Relaxed structures: Fm-3m MgO(100) on P4/nmm LaOF(001)

2 cells of MgO(100) on 1 of LaOF(001), with [010] along [100]; the film is strained by −3.0% and −3.0% in the plane and +2.0% along its normal. The learned potential PET-MAD placed the film on the substrate, for up to three pairs of terminations. DFT then relaxed up to 6 Å on each side of the interface, with the rest of the substrate held and the rest of the film rigid, and the same atoms of each slab alone.

The interface (8 F, 8 La, 18 Mg and 26 O atoms), relaxed in r2SCAN+rVV10:
60
Lattice="4.0587 0 0 0 4.0587 0 0 0 56" pbc="T T F"
F 0.025 4.056 7.116
La 4.057 2.022 8.472
O 2.029 2.029 9.627
O 4.058 0.001 9.867
La 2.024 4.058 11.006
F 0 0 12.667
F 2.029 2.029 12.667
La 0 2.029 14.311
O 0 0 15.565
O 2.029 2.029 15.565
La 2.029 0 16.82
F 0 0 18.464
F 2.029 2.029 18.464
La 0 2.029 20.108
O 0 0 21.362
O 2.029 2.029 21.362
La 2.029 0 22.617
F 0 0 24.261
F 2.029 2.029 24.261
La 0.004 2.031 25.913
O 2.051 2.032 27.079
O 4.052 0.002 27.269
La 1.968 0.003 28.436
F 1.148 2.033 29.583
O 1.359 0.005 31.633
Mg 1.327 2.034 31.61
O 3.357 2.034 31.769
Mg 3.384 0.005 31.854
Mg 1.348 0.005 33.904
O 3.377 0.005 33.903
O 1.34 2.034 33.899
Mg 3.37 2.034 33.887
O 1.346 0.005 36.041
Mg 3.376 0.005 36.049
Mg 1.345 2.035 36.038
O 3.374 2.035 36.043
Mg 1.346 0.005 38.184
O 3.376 0.005 38.184
O 1.346 2.035 38.184
Mg 3.376 2.035 38.184
O 1.346 0.005 40.318
Mg 3.376 0.005 40.318
Mg 1.346 2.035 40.318
O 3.376 2.035 40.318
Mg 1.346 0.005 42.451
O 3.376 0.005 42.451
O 1.346 2.035 42.451
Mg 3.376 2.035 42.451
O 1.345 0.004 44.568
Mg 3.375 0.004 44.588
Mg 1.346 2.033 44.588
O 3.375 2.034 44.568
Mg 1.345 0.003 46.717
O 3.374 0.003 46.697
O 1.345 2.033 46.697
Mg 3.374 2.032 46.717
Mg 3.374 0.002 48.843
Mg 1.345 2.031 48.843
O 1.345 0.002 48.853
O 3.374 2.032 48.853

The strained slab of Fm-3m MgO(100) alone (18 Mg and 18 O atoms), relaxed in r2SCAN+rVV10:
36
Lattice="4.0587 0 0 0 4.0587 0 0 0 30.24" pbc="T T F"
O 1.358 0.008 6.541
O 3.387 2.038 6.541
Mg 3.387 0.008 6.578
Mg 1.358 2.038 6.578
Mg 1.358 0.008 8.701
O 3.387 0.008 8.707
O 1.358 2.038 8.707
Mg 3.387 2.038 8.701
O 1.358 0.009 10.846
Mg 3.387 0.009 10.846
Mg 1.358 2.038 10.846
O 3.387 2.038 10.846
Mg 1.358 0.009 12.987
O 3.387 0.009 12.987
O 1.358 2.038 12.987
Mg 3.387 2.038 12.987
O 1.358 0.009 15.12
Mg 3.387 0.009 15.12
Mg 1.358 2.038 15.12
O 3.387 2.038 15.12
Mg 1.358 0.009 17.254
O 3.387 0.009 17.254
O 1.358 2.038 17.254
Mg 3.387 2.038 17.254
O 1.357 0.008 19.37
Mg 3.387 0.007 19.391
Mg 1.357 2.037 19.391
O 3.386 2.037 19.37
Mg 1.357 0.006 21.519
O 3.386 0.006 21.5
O 1.356 2.036 21.5
Mg 3.386 2.036 21.519
Mg 3.386 0.005 23.646
Mg 1.357 2.034 23.646
O 1.357 0.005 23.656
O 3.386 2.035 23.656
